Relaxed structures: amorphous SiO2/HfO2 with an oxide layer of 75% Ti and 25% Po

Each slab has the added oxide between SiO2 below and HfO2 above. Learned potentials melted, quenched and relaxed it. DFT then relaxed only its middle, for up to 12 steps.

A slab (Hf24O112Po2Si24Ti6), relaxed in r2SCAN:
168
Lattice="10.5 0 0 0 10.5 0 0 0 29" pbc="T T F"
O 3.003 5.303 5.178
O 2.218 7.992 5.211
O 0.328 6.162 5.411
O 0.389 10.054 5.448
O 3.007 0.001 5.74
O 3.948 2.685 5.731
Si 1.937 6.441 5.716
O 8.006 0.011 5.869
O 9.13 8.247 5.937
Si 4.059 4.326 6.024
O 5.602 4.932 5.958
Si 1.809 9.397 5.973
O 8.254 5.712 6.175
Si 9.46 9.825 6.232
Si 9.542 6.713 6.289
Si 3.913 1.186 6.45
O 5.473 0.71 6.606
Si 6.841 5.403 6.955
Si 6.946 0.243 7.112
O 2.064 6.485 7.341
O 3.537 4.511 7.504
O 1.465 8.93 7.536
O 9.767 10.467 7.722
O 6.519 6.773 7.778
O 10.076 6.903 7.815
O 3.166 1.264 7.896
O 7.048 4.171 8.01
O 6.835 9.361 7.982
O 7.665 1.368 8.063
Si 1.074 7.456 8.176
Si 9.141 1.09 8.738
Si 6.793 7.977 8.837
O 10.055 2.446 8.973
Si 3.003 4.607 8.999
O 1.418 4.292 9.241
Si 3.246 1.782 9.453
Si 6.865 4.009 9.638
O 3.712 3.313 9.662
O 3.514 5.952 9.705
O 1.144 7.413 9.736
O 5.458 7.828 9.773
O 6.128 2.616 9.938
Si 0.706 3 9.937
O 8.031 7.893 9.895
O 8.969 0.358 10.136
O 1.752 1.747 10.094
O 6.017 5.277 10.143
Si 4.898 6.438 10.389
O 4.212 1.003 10.523
O 8.194 3.888 10.58
O 3.117 8.639 11.018
Si 5.567 1.733 11.161
Si 1.613 7.948 11.165
O 6.597 0.526 11.386
O 0.081 3.389 11.386
Si 8.189 0.348 11.54
Si 8.321 7.855 11.515
O 0.848 9.255 11.735
O 9.639 6.953 11.783
Si 9.006 3.278 11.858
O 4.658 6.48 11.987
O 8.43 9.363 12.129
O 1.737 6.646 12.155
O 8.7 1.722 12.278
O 7.156 7.061 12.289
Po 2.749 10.096 12.382
O 5.289 2.644 12.478
O 4.722 9.741 12.935
Si 5.866 6.503 13.044
O 8.79 4.174 13.179
Po 0.189 6.066 13.297
O 6.105 5.008 13.653
O 2.382 8.79 13.843
Si 5.458 3.476 13.908
O 5.564 7.535 14.293
Si 5.309 9.24 14.343
O 0.04 7.579 14.53
O 4.031 3.691 14.606
O 6.646 10.095 14.613
O 6.645 2.706 14.759
Ti 8.416 3.747 15.056
O 10.194 4.29 15.444
O 2.479 6.429 15.415
O 8.051 7.289 15.48
O 4.168 9.383 15.53
Ti 2.511 8.302 15.557
O 9.003 2.139 15.653
Ti 7.161 0.908 15.874
Hf 3.219 4.783 16.148
Ti 6.552 6.654 16.195
Hf 9.635 8.234 16.219
O 1.068 9.287 16.178
O 5.257 5.185 16.437
O 8.497 9.938 16.434
O 1.878 3.304 16.546
O 7.843 4.809 16.452
Ti 0.122 2.939 16.615
O 5.609 0.758 16.658
O 5.71 8.005 16.885
O 2.982 8.416 17.573
Hf 4.79 9.667 17.646
O 9.761 6.617 17.66
O 7.62 1.501 17.795
O 0.16 1.204 17.872
O 3.227 0.552 18.039
O 3.427 5.568 18.087
O 9.89 3.698 18.211
O 6.99 6.413 18.192
O 10.151 9.02 18.166
Hf 1.521 9.938 18.174
Ti 8.629 5.163 18.256
Hf 5.414 4.935 18.455
Hf 8.56 10.268 18.476
O 6.669 9.653 18.625
O 4.826 3.065 18.797
O 7.2 3.98 19.085
Hf 3.113 7.162 19.418
Hf 3.319 1.91 19.549
Hf 6.697 2.084 19.465
O 4.677 8.57 19.5
Hf 0.148 2.304 19.621
O 1.828 3.229 19.572
Hf 10.292 7.434 19.587
Hf 6.595 7.861 19.652
O 1.579 8.575 19.652
O 8.505 8.576 19.888
O 1.497 0.726 20.02
O 8.857 5.867 19.981
O 1.434 6.138 20.041
O 5.082 6.124 20.04
O 5.097 0.918 20.081
O 8.611 1.123 20.05
O 3.308 2.01 21.691
O 6.805 2.011 21.687
O 10.306 2.013 21.688
O 3.308 7.258 21.674
O 6.812 7.262 21.673
O 10.315 7.259 21.672
O 3.312 4.729 21.874
O 6.81 4.732 21.866
O 10.31 4.731 21.872
O 3.31 9.983 21.878
O 6.808 9.985 21.882
O 10.311 9.985 21.876
Hf 1.56 0.599 22.17
Hf 5.059 0.6 22.174
Hf 8.56 0.6 22.171
Hf 1.561 5.846 22.154
Hf 5.06 5.848 22.153
Hf 8.56 5.849 22.152
Hf 3.31 3.264 23.272
Hf 6.809 3.267 23.267
Hf 10.308 3.265 23.27
Hf 3.309 8.507 23.262
Hf 6.81 8.509 23.264
Hf 10.312 8.508 23.26
O 1.555 1.966 23.645
O 5.061 1.969 23.648
O 8.557 1.971 23.643
O 1.56 7.21 23.63
O 5.063 7.215 23.625
O 8.562 7.216 23.625
O 1.56 4.408 23.688
O 5.061 4.413 23.688
O 8.557 4.415 23.686
O 1.56 9.652 23.692
O 5.056 9.656 23.697
O 8.563 9.657 23.692

A slab (Hf24O112Po2Si24Ti6), relaxed in r2SCAN:
168
Lattice="10.5 0 0 0 10.5 0 0 0 29" pbc="T T F"
O 0.218 3.483 5.245
O 7.656 1.917 5.319
O 2.867 2.865 5.284
O 5.545 3.432 5.25
O 0.972 0.906 5.382
O 0.403 8.743 5.439
O 8.999 10.304 5.439
O 10.279 6.094 5.556
O 8.203 4.44 5.655
Si 1.363 2.436 5.772
Si 7.058 3.302 5.867
Si 9.795 4.607 6.006
O 2.228 7.192 5.968
Si 0.024 10.211 5.96
Si 4.264 2.882 6.13
Si 7.805 0.562 6.184
Si 0.621 7.326 6.179
O 6.435 10.212 6.18
O 4.045 9.175 6.429
O 4.459 1.349 6.658
Si 3.308 7.849 6.977
Si 5.028 10.358 6.962
O 4.31 6.599 7.267
O 1.403 2.57 7.394
O 6.815 3.069 7.438
O 4.238 3.925 7.387
O 10.083 4.404 7.617
O 0.079 10.281 7.598
O 8.265 0.832 7.729
O 2.075 5.135 7.799
O 0.199 7.421 7.764
Si 3.682 5.298 8.021
Si 1.043 3.939 8.194
O 2.537 8.238 8.366
O 5.268 10.115 8.541
Si 9.358 0.05 8.65
Si 5.998 3.323 8.778
Si 1.136 7.784 9.038
O 8.648 9.135 9.026
O 6.539 4.696 9.334
O 5.172 2.301 9.56
O 3.984 5.565 9.578
O 1.108 3.64 9.737
O 9.83 0.933 9.902
O 1.298 6.502 10.021
O 7.762 6.817 10.022
O 0.624 8.943 10.052
Si 5.2 9.663 10.096
O 4.473 8.197 10.19
Si 7.971 8.406 10.301
Si 7.028 5.52 10.664
Si 4.361 6.679 10.731
O 6.673 9.284 10.67
O 4.55 0.329 10.979
O 3.284 2.954 11.115
Si 1.735 3.399 11.22
O 5.721 6.131 11.418
Si 10.061 1.252 11.498
Si 4.584 1.939 11.478
O 7.842 4.489 11.588
Si 1.636 6.375 11.621
O 8.962 8.443 11.563
Si 0.024 8.832 11.58
O 0.794 2.235 11.816
O 6.074 2.578 11.837
O 3.213 6.697 11.858
O 8.669 1.925 11.953
O 1.448 4.816 12.011
O 0.043 10.333 12.201
O 0.8 7.602 12.307
Si 7.525 3.042 12.378
O 4.085 1.634 13.048
O 7.651 3.238 13.952
Po 4.861 8.436 14.379
O 3.187 9.686 14.362
Ti 3.976 0.985 14.694
O 8.46 0.464 14.862
O 5.671 10.188 14.917
O 0.001 2.693 14.998
O 1.438 7.52 15.007
Ti 8.761 2.258 15.126
O 6.971 7.907 15.326
O 2.376 1.341 15.527
O 3.174 4.178 15.463
Po 1.1 9.454 15.509
O 5.027 2.104 15.744
O 5.765 5.043 15.819
Hf 1.587 3.169 16.138
O 4.247 7.772 16.104
Hf 7.614 9.732 16.125
Ti 6.909 6.3 16.345
Ti 4.646 3.71 16.425
O 9.584 8.804 16.383
O 0.952 5.161 16.505
O 8.483 5.495 16.481
Ti 1.945 6.748 16.641
O 8.477 2.294 16.858
O 2.029 8.811 17.138
O 6.073 9.77 17.668
O 3.035 3.005 17.781
O 0.448 3.165 17.94
Hf 9.844 5.164 17.948
O 6.128 7.018 17.894
O 3.233 6.645 17.981
O 8.44 10.344 17.99
O 5.51 3.128 18.13
O 0.642 6.963 18.077
Hf 4.392 8.497 18.124
O 0.432 0.063 18.233
O 3.639 0.022 18.252
Hf 9.533 1.663 18.52
Hf 9.728 8.648 18.513
Ti 4.183 1.717 18.671
O 8.782 6.742 18.756
O 8.588 3.879 18.925
Hf 6.952 10.289 19.515
Hf 6.855 3.31 19.619
Hf 1.752 3.417 19.644
Hf 1.896 10.286 19.612
Hf 1.99 6.668 19.701
Hf 7.03 6.971 19.693
O 2.995 8.526 19.694
O 8.02 1.532 19.822
O 0.405 5.105 19.941
O 8.2 8.771 19.916
O 5.537 1.468 20.024
O 2.901 1.682 19.98
O 2.943 4.963 19.956
O 5.619 8.563 19.98
O 0.353 1.749 20.144
O 6.141 5.159 20.097
O 0.49 8.681 20.097
O 1.562 3.363 21.747
O 6.811 3.362 21.745
O 1.563 6.863 21.748
O 6.813 6.864 21.747
O 1.563 10.362 21.746
O 6.813 10.362 21.747
O 4.284 3.361 21.941
O 9.535 3.36 21.94
O 4.284 6.859 21.942
O 9.535 6.859 21.942
O 4.285 10.358 21.942
O 9.534 10.36 21.942
Hf 0.148 1.61 22.229
Hf 5.398 1.61 22.229
Hf 0.15 5.109 22.23
Hf 5.398 5.109 22.23
Hf 0.149 8.611 22.23
Hf 5.399 8.609 22.231
Hf 2.812 3.358 23.33
Hf 8.062 3.358 23.33
Hf 2.812 6.858 23.333
Hf 8.063 6.858 23.332
Hf 2.813 10.356 23.332
Hf 8.062 10.357 23.33
O 1.517 1.612 23.703
O 6.766 1.613 23.703
O 1.516 5.112 23.704
O 6.767 5.112 23.702
O 1.516 8.613 23.706
O 6.766 8.612 23.706
O 3.958 1.608 23.753
O 9.208 1.608 23.753
O 3.958 5.108 23.756
O 9.208 5.108 23.755
O 3.957 8.606 23.755
O 9.207 8.607 23.754

A slab (Hf24O112Po2Si24Ti6), relaxed in r2SCAN:
168
Lattice="10.5 0 0 0 10.5 0 0 0 29" pbc="T T F"
O 1.528 5.65 5.258
O 10.086 7.745 5.357
O 7.409 8.107 5.445
O 4.692 8.739 5.398
O 2.846 0.21 5.506
O 0.362 1.265 5.533
O 2.357 2.89 5.459
O 3.949 4.829 5.882
Si 0.961 7.053 5.939
O 2.122 8.178 5.877
O 8.904 10.155 5.926
Si 1.901 1.433 6.021
Si 2.369 4.428 6.012
Si 8.849 8.543 6.078
Si 3.306 9.261 6.105
O 8.444 2.309 6.158
O 6.804 4.389 6.171
Si 5.981 8.136 6.209
Si 9.491 1.085 6.378
Si 5.364 5.053 6.652
O 5.612 6.641 6.692
Si 8.04 3.655 6.982
O 9.398 4.539 7.233
O 1.598 4.3 7.468
O 0.579 6.617 7.456
O 6.166 9.104 7.516
O 1.927 1.31 7.654
O 8.875 8.168 7.652
O 3.611 9.394 7.704
O 9.86 1.13 7.965
Si 0.256 5.11 7.971
O 5.057 4.369 8.083
O 7.438 3.297 8.459
Si 4.966 9.235 8.595
Si 0.757 1.27 8.77
Si 8.797 8.243 9.245
Si 6.053 3.895 9.305
O 4.834 7.848 9.43
O 5.325 0.01 9.519
O 0.053 5.144 9.543
O 7.911 6.97 9.621
O 0.928 10.408 9.586
O 0.823 2.508 9.749
Po 7.197 0.824 9.752
O 10.248 8.11 9.91
O 8.124 9.565 9.871
O 2.35 8.237 9.991
O 5.387 2.773 10.311
O 6.537 5.007 10.328
Si 1.005 9.006 10.374
Si 3.762 7.801 10.654
Si 7.539 6.114 10.927
Si 10.446 5.249 11.154
Si 1.358 2.659 11.29
O 2.96 2.826 11.278
O 3.547 6.328 11.302
O 8.902 5.497 11.546
O 7.406 1.286 11.605
O 4.248 8.928 11.665
Si 4.48 2.497 11.783
O 0.487 3.894 11.814
O 0.913 6.393 11.754
O 0.977 9.319 11.95
O 6.802 6.982 12.034
O 4.626 0.911 12.083
O 0.91 1.394 12.127
Si 2.393 6.263 12.479
Si 0.395 0.054 12.825
Si 4.851 9.959 12.754
O 9.32 10.271 12.912
O 6.405 9.405 12.974
O 4.812 3.319 13.129
O 2.542 7.619 13.319
Si 6.672 7.831 13.412
Ti 7.997 1.038 13.504
O 2.445 5.016 13.463
O 8.972 2.475 13.773
O 5.336 7.26 14.154
O 4.078 9.676 14.15
O 0.994 0.05 14.327
O 6.302 1.236 14.291
O 8.028 7.667 14.278
Po 10.07 7.739 14.394
O 10.233 5.799 14.666
Ti 3.736 7.963 14.715
Ti 4.511 3.062 15.036
O 3.517 1.641 15.175
O 0.977 2.869 15.177
Hf 1.498 4.918 15.24
O 8.534 0.616 15.384
Ti 9.732 2.234 15.512
Ti 1.84 0.921 15.707
O 2.095 6.989 15.7
O 3.299 4.121 15.964
Hf 6.561 0.782 16.198
O 10.23 8.36 16.311
O 6.712 9.222 16.302
O 5.862 2.883 16.42
O 9.064 3.48 16.483
O 2.458 9.987 16.515
O 4.146 8.07 16.565
O 0.299 1.067 16.926
O 1.015 5.022 17.299
Hf 1.953 8.265 17.332
Ti 5.489 8.834 17.503
O 5.021 0.148 17.607
Hf 9.404 9.757 17.645
O 7.873 0.679 17.755
O 7.817 5.526 17.813
O 4.497 4.966 18.027
Hf 6.365 4.103 18.141
Hf 2.567 4.028 18.186
O 2.937 2.076 18.341
Hf 9.728 4.344 18.27
O 0.734 9.524 18.439
O 8.575 8.381 18.711
O 8.161 3.221 18.949
O 2.987 7.687 18.877
O 5.896 7.652 18.882
O 0.642 3.053 18.961
Hf 1.017 1.04 19.233
O 5.777 2.517 19.267
Hf 4.416 1.025 19.398
Hf 7.832 6.721 19.445
Hf 4.313 6.385 19.495
Hf 7.658 1.422 19.576
O 9.567 0.498 19.7
O 9.486 5.534 19.849
O 2.774 5.017 19.895
O 6.205 5.313 19.93
O 6.14 0.046 19.986
O 2.673 0.131 19.971
O 0.875 1.28 21.585
O 4.376 1.278 21.587
O 7.878 1.281 21.586
O 0.878 6.528 21.584
O 4.377 6.528 21.581
O 7.876 6.53 21.584
O 0.881 4.002 21.78
O 4.379 4.002 21.781
O 7.879 4.003 21.779
O 0.883 9.253 21.782
O 4.379 9.252 21.782
O 7.879 9.254 21.781
Hf 2.63 5.116 22.068
Hf 6.129 5.117 22.067
Hf 9.63 5.117 22.067
Hf 2.631 10.367 22.072
Hf 6.129 10.367 22.071
Hf 9.631 10.367 22.069
Hf 0.879 2.53 23.169
Hf 4.379 2.531 23.171
Hf 7.88 2.531 23.169
Hf 0.88 7.78 23.168
Hf 4.379 7.779 23.169
Hf 7.878 7.781 23.168
O 2.627 1.239 23.541
O 6.129 1.238 23.541
O 9.629 1.235 23.541
O 2.631 6.488 23.538
O 6.127 6.487 23.538
O 9.628 6.485 23.539
O 2.63 3.68 23.598
O 6.13 3.679 23.595
O 9.629 3.676 23.592
O 2.63 8.929 23.6
O 6.129 8.928 23.597
O 9.63 8.925 23.592

A slab (Hf24O112Po2Si24Ti6), relaxed in r2SCAN:
168
Lattice="10.5 0 0 0 10.5 0 0 0 29" pbc="T T F"
O 2.196 9.582 5.16
O 3.457 1.497 5.3
O 4.907 9.695 5.319
O 2.229 6.995 5.445
O 3.56 4.339 5.543
O 10.252 8.343 5.676
Si 3.481 10.419 5.731
Si 1.383 8.343 5.879
O 7.583 8.795 5.93
Si 3.714 2.834 6.229
Si 2.72 5.62 6.209
O 10.402 2.577 6.44
Si 6.082 9.27 6.395
O 9.355 0.16 6.516
O 1.267 4.969 6.53
Si 9.071 9.065 6.587
O 5.261 2.635 6.75
O 6.335 0.138 7.211
Si 0.986 3.529 7.204
Si 9.438 1.567 7.296
O 2.467 2.821 7.326
O 5.471 8.047 7.259
O 7.912 2.169 7.449
O 3.37 10.364 7.371
O 3.667 6.087 7.456
O 1.453 8.596 7.485
Si 6.341 1.71 7.566
O 9.073 8.654 8.175
Si 4.519 7.212 8.268
Si 2.511 9.425 8.389
O 0.241 3.894 8.577
O 10.253 1.353 8.69
O 9.43 6.233 8.916
O 3.45 8.221 8.979
O 5.84 1.941 9.069
O 5.182 6.391 9.484
Si 9.078 7.717 9.462
O 1.797 10.278 9.511
Si 9.784 4.741 9.557
O 8.335 4.003 9.669
Si 0.763 0.963 9.895
O 7.619 7.873 10.191
O 1.681 2.208 10.371
O 3.446 4.409 10.425
O 6.503 10.31 10.392
Si 6.04 1.344 10.538
O 10.173 8.286 10.515
Si 4.702 5.366 10.654
O 5.956 4.375 10.895
Si 7.411 3.755 10.96
O 10.361 0.423 11.103
O 10.379 4.66 11.101
Si 7.125 9.057 11.208
O 4.651 1.555 11.342
O 7.245 2.175 11.255
Si 10.002 9.452 11.652
Po 3.03 2.703 11.787
O 8.433 9.511 12.043
O 4.553 6.162 12.089
O 8.072 4.583 12.214
O 5.964 8.598 12.203
Si 9.682 4.514 12.595
O 0.467 9.093 12.857
O 2.656 0.981 12.957
Ti 4.655 7.712 13.066
O 3.012 8.437 13.226
O 9.864 3.12 13.397
O 9.994 5.799 13.474
Si 1.603 8.771 13.941
O 6.976 3.052 14.124
Po 6.366 5.025 14.094
O 4.271 2.796 14.302
O 5.385 7.19 14.595
O 8.725 8.653 14.637
O 9.565 0.666 14.713
Ti 2.585 1.051 14.743
O 1.034 7.437 14.698
O 1.18 2.193 14.84
Si 10.075 2.224 14.794
Ti 9.396 6.979 14.811
Ti 5.963 1.73 14.853
O 1.785 9.938 15.04
O 7.087 0.315 15.102
O 7.791 5.987 15.098
O 4.421 0.298 15.341
Si 8.525 10.105 15.391
O 2.623 4.802 15.552
Ti 3.981 3.6 15.931
O 5.386 5.053 15.949
Ti 1.884 6.366 16.026
O 9.447 2.836 16.144
O 5.752 2.613 16.367
O 3.264 7.39 16.41
O 2.998 2.144 16.534
O 9.876 6.873 16.519
O 5.804 8.935 16.711
Hf 5.705 6.998 16.791
Si 4.75 10.145 16.787
O 8.709 9.678 16.979
O 1.479 6.256 17.823
O 3.576 9.598 17.815
O 5.189 0.786 17.885
O 0.642 1.313 17.953
O 7.694 1.495 18.088
O 4.122 3.755 18.118
O 7.743 4.005 18.125
O 7.381 6.884 18.08
Hf 9.295 8.056 18.053
Hf 9.438 2.631 18.151
O 0.645 3.875 18.16
Hf 2.206 2.618 18.306
O 0.739 8.828 18.293
Hf 6.098 2.728 18.389
O 4.576 6.737 18.468
Hf 2.6 7.88 18.481
O 9.607 6.535 19.444
Hf 0.672 0.02 19.496
Hf 7.878 5.376 19.52
Hf 4.318 0.059 19.632
Hf 4.049 5.201 19.635
Hf 0.738 5.328 19.578
Hf 7.652 0.226 19.651
O 2.556 1.21 19.651
O 9.493 1.252 19.817
O 9.2 9.247 19.86
O 5.936 1.545 20.047
O 2.413 3.953 20.04
O 9.447 4.069 20.049
O 5.966 4.398 19.962
O 2.466 6.513 20.025
O 5.998 9.389 20.02
O 2.586 9.231 20.086
O 0.707 5.207 21.715
O 4.207 5.206 21.717
O 7.709 5.208 21.716
O 0.707 10.455 21.698
O 4.204 10.454 21.697
O 7.706 10.455 21.699
O 0.709 2.684 21.907
O 4.212 2.681 21.906
O 7.711 2.683 21.908
O 0.708 7.929 21.898
O 4.209 7.929 21.9
O 7.708 7.929 21.899
Hf 2.461 3.798 22.202
Hf 5.96 3.798 22.203
Hf 9.459 3.799 22.202
Hf 2.458 9.046 22.182
Hf 5.959 9.046 22.182
Hf 9.459 9.045 22.182
Hf 0.709 1.209 23.285
Hf 4.21 1.207 23.285
Hf 7.71 1.209 23.287
Hf 0.708 6.465 23.295
Hf 4.208 6.466 23.296
Hf 7.708 6.465 23.297
O 5.957 10.42 23.649
O 2.46 2.359 23.722
O 5.961 2.358 23.724
O 9.46 2.358 23.724
O 2.456 5.173 23.671
O 5.958 5.174 23.671
O 9.457 5.173 23.671
O 2.457 7.615 23.715
O 5.958 7.616 23.717
O 9.458 7.615 23.717
O 2.46 10.421 23.65
O 9.461 10.418 23.65

A slab (Hf24O112Po2Si24Ti6), relaxed in r2SCAN:
168
Lattice="10.5 0 0 0 10.5 0 0 0 29" pbc="T T F"
O 2.8 1.732 5.112
O 3.78 4.45 5.206
O 2.109 9.531 5.345
O 5.702 6.305 5.46
O 2.849 6.98 5.537
Si 3.501 2.99 5.895
Si 4.111 5.93 5.856
O 8.087 7.658 5.931
Si 2.239 0.499 6.043
O 0.204 7.961 6.243
Si 1.842 8.138 6.186
O 8.111 5.045 6.333
Si 7.133 6.383 6.333
O 4.866 2.257 6.385
O 9.102 10.183 6.448
O 0.777 1.049 6.47
Si 9.228 8.556 6.7
O 8.94 2.442 6.758
Si 9.775 1.052 7.057
O 2.535 3.349 7.159
O 3.264 0.193 7.324
Si 8.142 3.76 7.358
O 4.159 5.885 7.48
O 6.579 3.515 7.636
O 2.259 8.384 7.755
Si 5.511 2.351 7.859
O 6.653 6.576 7.875
O 4.837 8.443 7.889
Si 3.508 9.333 8.218
Si 5.133 6.892 8.323
O 8.918 8.432 8.291
O 6.283 1.079 8.505
O 9.939 0.973 8.677
Si 2.794 3.078 8.728
O 4.367 2.756 8.928
O 8.663 4.085 8.869
O 1.867 1.833 9.174
O 3.544 9.737 9.746
O 2.45 4.297 9.755
Si 8.502 8.641 9.837
Si 0.54 1.229 9.852
O 4.998 6.705 9.912
Si 6.885 0.817 9.985
O 8.025 10.19 9.992
Si 7.92 3.88 10.295
O 7.388 7.58 10.318
O 7.39 2.315 10.491
O 6.736 4.944 10.581
O 0.854 10.37 10.648
Si 6.316 6.502 10.848
O 9.727 8.386 10.84
O 5.762 0.184 10.932
O 10.451 2.243 10.945
Si 4.22 10.233 11.125
Si 2.472 4.628 11.359
O 8.935 4.187 11.511
O 3.473 1.084 11.576
O 2.919 6.135 11.656
Si 0.184 9.351 11.72
Si 10.264 3.396 12.05
O 0.998 4.414 12.012
O 3.45 3.616 12.157
O 4.106 9.025 12.172
O 5.971 6.789 12.402
O 1.308 8.422 12.382
Ti 2.929 7.683 12.635
Si 3.864 2.167 12.713
O 9.849 10.128 12.883
O 5.409 2.175 13.118
Po 7.368 2.66 13.422
O 9.859 2.857 13.519
O 7.532 8.693 13.586
Si 6.714 7.307 13.777
O 2.986 1.7 13.991
O 7.874 6.16 14.018
O 7.603 0.867 14.197
Ti 8.685 9.914 14.267
O 3.119 7.398 14.361
O 1.508 10.148 14.918
Ti 9.42 6.264 15.003
O 5.664 7.584 14.976
O 9.917 8.011 15.011
Si 2.817 0.558 15.141
O 6.987 3.592 15.095
O 0.295 5.059 15.077
O 4.054 10.016 15.361
Po 0.595 3.102 15.63
Ti 4.089 8.221 15.749
O 9.269 10.318 16.052
Hf 0.474 9.15 16.281
O 2.447 1.484 16.401
O 9.316 2.613 16.378
O 8.685 5.834 16.57
Ti 7.197 4.469 16.691
O 5.771 5.421 16.707
O 2.135 7.837 16.71
O 4.521 8.145 17.598
O 1.044 3.186 17.732
O 7.066 2.858 17.838
Hf 9.045 1.232 17.882
O 0.481 0.286 18.007
O 10.381 8.245 18.006
O 7.303 0.262 18.172
O 4.011 2.782 18.243
Ti 2.107 6.749 18.242
O 7.412 7.83 18.192
O 3.958 0.245 18.288
O 3.652 5.734 18.271
O 0.498 5.752 18.268
Hf 2.3 1.53 18.438
Hf 5.688 6.632 18.434
O 7.454 5.321 18.526
Hf 5.603 1.51 18.608
Hf 9.104 6.693 18.623
O 9.273 2.779 19.326
O 2.196 8.119 19.493
Hf 0.515 4.11 19.593
Hf 3.949 9.261 19.63
Hf 3.829 4.173 19.706
Hf 7.385 9.25 19.669
Hf 0.319 9.387 19.681
Hf 7.535 3.798 19.774
O 5.588 8.104 19.941
O 9.165 0.116 19.964
O 2.108 2.852 19.982
O 2.097 0.095 20.099
O 5.779 2.794 20.098
O 5.517 5.381 20.105
O 9.123 8.069 20.118
O 5.673 0.112 20.155
O 9.251 5.264 20.172
O 2.121 5.374 20.174
O 0.398 4.214 21.799
O 3.899 4.213 21.795
O 7.399 4.212 21.797
O 0.397 9.463 21.795
O 3.899 9.461 21.796
O 7.398 9.462 21.797
O 0.398 1.49 21.992
O 3.899 1.489 21.991
O 7.399 1.49 21.993
O 0.4 6.741 21.989
O 3.899 6.74 21.993
O 7.4 6.739 21.993
Hf 2.148 0.377 22.278
Hf 5.649 0.376 22.28
Hf 9.147 0.378 22.28
Hf 2.148 5.627 22.281
Hf 5.649 5.627 22.281
Hf 9.149 5.626 22.28
Hf 0.399 2.963 23.381
Hf 3.899 2.963 23.379
Hf 7.399 2.964 23.381
Hf 0.399 8.212 23.379
Hf 3.899 8.213 23.38
Hf 7.4 8.212 23.38
O 2.148 1.816 23.803
O 5.649 1.817 23.805
O 9.149 1.818 23.805
O 2.152 4.257 23.753
O 5.645 4.257 23.754
O 9.146 4.259 23.755
O 2.148 7.066 23.805
O 5.65 7.067 23.805
O 9.151 7.066 23.805
O 2.147 9.507 23.751
O 5.648 9.507 23.753
O 9.147 9.507 23.753
